Relaxed surfaces of CdZn4S5 (P3m1)

Miller indices refer to the conventional cell with roughly a = 3.9 Å, c = 32.3 Å. A slab's termination, or an adsorbate's site, needn't be the most stable one. Unless it was free, the lattice is the bulk crystal's, which may come from another functional.

A (11-20) slab (18 Cd, 90 S and 72 Zn atoms), relaxed in r2SCAN+rVV10 with the first 60 atoms held:
180
Lattice="6.6609 0 0 0 31.8689 0 0 0 29.7627" pbc="T T F"
S 3.33 2.431 12.959
Zn 5.551 3.185 12.959
S 5.551 5.499 12.959
Cd 3.33 6.592 12.959
S 3.33 9.107 12.959
Zn 5.551 9.869 12.959
S 5.551 12.195 12.959
Zn 3.33 12.954 12.959
S 3.33 15.28 12.959
Zn 5.551 16.04 12.959
S 5.551 18.366 12.959
Zn 3.33 19.127 12.959
S 3.33 21.453 12.959
Zn 5.551 22.213 12.959
S 5.551 24.539 12.959
Zn 3.33 25.299 12.959
S 3.33 27.625 12.959
Zn 5.551 28.377 12.959
S 5.551 30.691 12.959
Cd 3.33 31.785 12.959
S 0 2.431 14.881
Zn 2.22 3.185 14.881
S 2.22 5.499 14.881
Cd 0 6.592 14.881
S 0 9.107 14.881
Zn 2.22 9.869 14.881
S 2.22 12.195 14.881
Zn 0 12.954 14.881
S 0 15.28 14.881
Zn 2.22 16.04 14.881
S 2.22 18.366 14.881
Zn 0 19.127 14.881
S 0 21.453 14.881
Zn 2.22 22.213 14.881
S 2.22 24.539 14.881
Zn 0 25.299 14.881
S 0 27.625 14.881
Zn 2.22 28.377 14.881
S 2.22 30.691 14.881
Cd 0 31.785 14.881
S 3.33 2.431 16.804
Zn 5.551 3.185 16.804
S 5.551 5.499 16.804
Cd 3.33 6.592 16.804
S 3.33 9.107 16.804
Zn 5.551 9.869 16.804
S 5.551 12.195 16.804
Zn 3.33 12.954 16.804
S 3.33 15.28 16.804
Zn 5.551 16.04 16.804
S 5.551 18.366 16.804
Zn 3.33 19.127 16.804
S 3.33 21.453 16.804
Zn 5.551 22.213 16.804
S 5.551 24.539 16.804
Zn 3.33 25.299 16.804
S 3.33 27.625 16.804
Zn 5.551 28.377 16.804
S 5.551 30.691 16.804
Cd 3.33 31.785 16.804
S 2.404 5.49 6.658
S 2.433 30.695 6.661
S 6.605 2.467 7.049
S 6.573 9.125 7.118
S 6.628 27.687 7.142
Cd 0.424 0.079 7.249
S 2.288 12.195 7.187
S 6.588 15.286 7.192
S 2.288 18.393 7.192
S 6.6 21.505 7.192
S 2.31 24.596 7.177
Cd 0.391 6.731 7.27
Zn 1.904 3.474 7.533
Zn 1.934 28.699 7.576
Zn 1.865 10.065 7.713
Zn 0.334 13.154 7.735
Zn 1.874 16.262 7.735
Zn 0.346 19.376 7.737
Zn 1.888 22.476 7.737
Zn 0.368 25.572 7.726
Cd 3.33 6.436 8.795
Cd 3.333 31.726 8.775
S 5.632 5.476 8.89
S 5.637 30.772 8.903
Zn 5.56 3.122 9.004
S 3.301 2.421 9.058
S 3.308 8.99 9.141
Zn 5.536 9.763 9.083
Zn 3.33 12.909 9.112
Zn 5.551 16.021 9.112
Zn 3.329 19.126 9.112
Zn 5.558 22.241 9.112
Zn 3.338 25.363 9.092
S 3.342 27.712 9.128
Zn 5.58 28.436 9.053
S 5.541 12.124 9.182
S 3.336 15.254 9.189
S 5.546 18.363 9.187
S 3.345 21.467 9.19
S 5.553 24.584 9.182
S 2.296 5.516 10.914
S 2.29 30.789 10.893
S 6.638 2.435 11.012
Zn 2.216 3.181 11.026
Cd 6.644 6.485 10.953
S 6.634 9.032 11.05
S 2.226 24.578 11.041
S 0.009 27.692 11.031
Cd 6.639 31.757 10.983
Zn 2.19 9.801 11.055
S 2.225 12.145 11.059
Zn 0.016 12.926 11.074
S 6.658 15.261 11.059
Zn 2.204 16.039 11.085
S 2.22 18.367 11.058
Zn 0.012 19.142 11.088
S 0.005 21.471 11.056
Zn 2.214 22.248 11.089
Zn 0.014 25.356 11.092
Zn 2.234 28.464 11.065
Zn 2.216 3.181 18.737
S 6.634 9.032 18.713
Zn 2.19 9.801 18.708
S 2.225 12.145 18.704
Zn 0.016 12.926 18.689
S 6.658 15.261 18.704
Zn 2.204 16.039 18.678
S 2.22 18.367 18.705
Zn 0.012 19.142 18.674
S 0.005 21.471 18.707
Zn 2.214 22.248 18.674
S 2.226 24.578 18.721
Zn 0.014 25.356 18.67
S 0.009 27.692 18.732
Zn 2.234 28.464 18.697
S 6.638 2.435 18.75
S 2.296 5.516 18.849
Cd 6.644 6.485 18.81
Cd 6.639 31.757 18.78
S 2.29 30.789 18.869
S 3.308 8.99 20.622
S 5.541 12.124 20.58
S 3.336 15.254 20.573
S 5.546 18.363 20.575
S 3.345 21.467 20.572
S 5.553 24.584 20.581
S 3.342 27.712 20.635
S 3.301 2.421 20.704
Zn 5.536 9.763 20.68
Zn 3.33 12.909 20.65
Zn 5.551 16.021 20.651
Zn 3.329 19.126 20.651
Zn 5.558 22.241 20.651
Zn 3.338 25.363 20.67
Zn 5.58 28.436 20.71
Zn 5.56 3.122 20.758
S 5.632 5.476 20.873
S 5.637 30.772 20.86
Cd 3.33 6.436 20.968
Cd 3.333 31.726 20.987
Zn 1.865 10.065 22.05
Zn 0.334 13.154 22.028
Zn 1.874 16.262 22.028
Zn 0.346 19.376 22.026
Zn 1.888 22.476 22.026
Zn 0.368 25.572 22.037
Zn 1.904 3.474 22.229
Zn 1.934 28.699 22.187
Cd 0.424 0.079 22.513
Cd 0.391 6.731 22.493
S 6.573 9.125 22.645
S 2.288 12.195 22.576
S 6.588 15.286 22.571
S 2.288 18.393 22.571
S 6.6 21.505 22.571
S 2.31 24.596 22.586
S 6.628 27.687 22.62
S 6.605 2.467 22.713
S 2.404 5.49 23.104
S 2.433 30.695 23.102
